Relaxed structures: Ca3PBi

In Ca3PBi, every Bi atom was replaced by As or Sb. Each began in the structure of Ca3PBi, and the atoms and the lattice relaxed within its symmetry.

Ca3PBi (Pmm2), relaxed in PBEsol (VASP):
{"group": "Pmm2", "cell": {"a": 4.355, "b": 5.41, "c": 7.107}, "sites": [["Bi", "1c", 0.5, 0, 0.868], ["Ca", "1a", 0, 0, 0.2381], ["Ca", "1d", 0.5, 0.5, 0.0932], ["Ca", "1d", 0.5, 0.5, 0.5985], ["P", "1b", 0, 0.5, 0.346]]}

Ca3PAs (Pmm2), relaxed in PBEsol (VASP):
{"group": "Pmm2", "cell": {"a": 4.664, "b": 4.909, "c": 6.88}, "sites": [["As", "1c", 0.5, 0, 0.8929], ["Ca", "1a", 0, 0, 0.153], ["Ca", "1d", 0.5, 0.5, 0.1185], ["Ca", "1d", 0.5, 0.5, 0.6216], ["P", "1b", 0, 0.5, 0.358]]}

Ca3PSb (Pmm2), relaxed in PBEsol (VASP):
{"group": "Pmm2", "cell": {"a": 4.564, "b": 5.253, "c": 7.022}, "sites": [["Ca", "1a", 0, 0, 0.1988], ["Ca", "1d", 0.5, 0.5, 0.105], ["Ca", "1d", 0.5, 0.5, 0.6078], ["P", "1b", 0, 0.5, 0.3515], ["Sb", "1c", 0.5, 0, 0.8808]]}
